Relaxed structures: Cmcm ScGe(010) on Cmcm YGe3(010)

1 cell of ScGe(010) on 1 of YGe3(010), with [001] along [001]; the film is strained by +3.4% and −0.3% in the plane and −0.3% along its normal. The learned potential PET-MAD placed the film on the substrate, for up to three pairs of terminations. DFT then relaxed up to 6 Å on each side of the interface, with the rest of the substrate held and the rest of the film rigid, and the same atoms of each slab alone.

The interface (18 Ge, 6 Sc and 4 Y atoms), relaxed in r2SCAN+rVV10:
28
Lattice="3.8862 0 0 0 3.9983 0 0 0 48" pbc="T T F"
Ge 2.942 0.005 7.249
Ge 0.972 1.987 7.228
Y 2.914 1.996 9.695
Ge 0.971 3.995 10.57
Ge 2.915 0 12.18
Y 0.972 1.999 13.144
Ge 0.972 0 15.386
Ge 2.915 1.999 15.431
Ge 0.972 0 17.855
Ge 2.915 1.999 17.9
Y 2.915 0 20.142
Ge 0.972 1.999 21.106
Ge 2.914 2.001 22.715
Y 0.972 0.003 23.613
Ge 0.969 2.004 25.889
Ge 2.917 0.009 26.045
Sc 2.913 2.005 28.127
Ge 0.97 0.006 28.67
Ge 2.914 0.005 30.453
Sc 0.97 2.005 30.921
Sc 2.913 0.006 33.195
Ge 0.97 2.005 33.67
Ge 2.913 2.005 35.46
Sc 0.97 0.006 35.936
Sc 2.905 2.006 38.203
Ge 0.963 0.007 38.67
Ge 2.901 0.011 40.578
Sc 0.959 2.01 40.787

The strained slab of Cmcm ScGe(010) alone (6 Ge and 6 Sc atoms), relaxed in r2SCAN+rVV10:
12
Lattice="3.8862 0 0 0 3.9983 0 0 0 25.6" pbc="T T F"
Sc 2.905 2.012 6.562
Ge 0.962 0.013 6.743
Ge 2.908 0.011 8.71
Sc 0.964 2.01 9.158
Sc 2.913 0.012 11.432
Ge 0.97 2.011 11.907
Ge 2.913 2.011 13.698
Sc 0.97 0.012 14.173
Sc 2.905 2.012 16.44
Ge 0.963 0.013 16.907
Ge 2.901 0.017 18.816
Sc 0.959 2.016 19.025

The interface (18 Ge, 6 Sc and 4 Y atoms), relaxed in r2SCAN+rVV10:
28
Lattice="3.8862 0 0 0 3.9983 0 0 0 48" pbc="T T F"
Ge 0.968 1.999 7.249
Ge 2.916 0 7.279
Ge 0.975 2.006 9.735
Ge 2.905 3.996 9.782
Y 2.915 1.999 12.044
Ge 0.972 0 13.008
Ge 2.915 0 14.604
Y 0.972 1.999 15.568
Ge 0.972 0 17.81
Ge 2.915 1.999 17.856
Ge 0.972 0 20.279
Ge 2.915 1.999 20.324
Y 2.916 0.001 22.546
Ge 0.973 2 23.512
Ge 2.917 2 25.21
Y 0.974 0.001 25.829
Sc 2.919 2 28.163
Ge 0.976 0.002 28.66
Ge 2.92 0 30.473
Sc 0.976 2 30.936
Sc 2.921 0.001 33.211
Ge 0.978 2 33.686
Ge 2.921 2 35.476
Sc 0.978 0.001 35.952
Sc 2.913 2 38.219
Ge 0.97 0.002 38.686
Ge 2.909 0.005 40.594
Sc 0.966 2.004 40.803

The interface (18 Ge, 6 Sc and 4 Y atoms), relaxed in r2SCAN+rVV10:
28
Lattice="3.8862 0 0 0 3.9983 0 0 0 48" pbc="T T F"
Y 2.913 0.003 7.366
Ge 0.97 2 7.883
Ge 2.916 1.999 9.599
Y 0.972 3.997 10.585
Ge 2.915 0 12.847
Ge 0.972 1.999 12.801
Ge 2.915 0 15.316
Ge 0.972 1.999 15.27
Y 2.915 1.999 17.558
Ge 0.972 0 18.521
Ge 2.915 0 20.118
Y 0.972 1.999 21.082
Ge 0.968 0.007 23.338
Ge 2.914 1.999 23.384
Ge 2.911 2.004 25.845
Ge 0.97 3.99 25.795
Sc 2.914 0.007 27.897
Ge 0.971 2.005 28.656
Ge 2.914 2.006 30.378
Sc 0.971 0.007 30.848
Sc 2.915 2.006 33.126
Ge 0.972 0.007 33.601
Ge 2.915 0.007 35.391
Sc 0.972 2.006 35.867
Sc 2.907 0.008 38.134
Ge 0.965 2.007 38.601
Ge 2.903 2.011 40.509
Sc 0.961 0.011 40.718
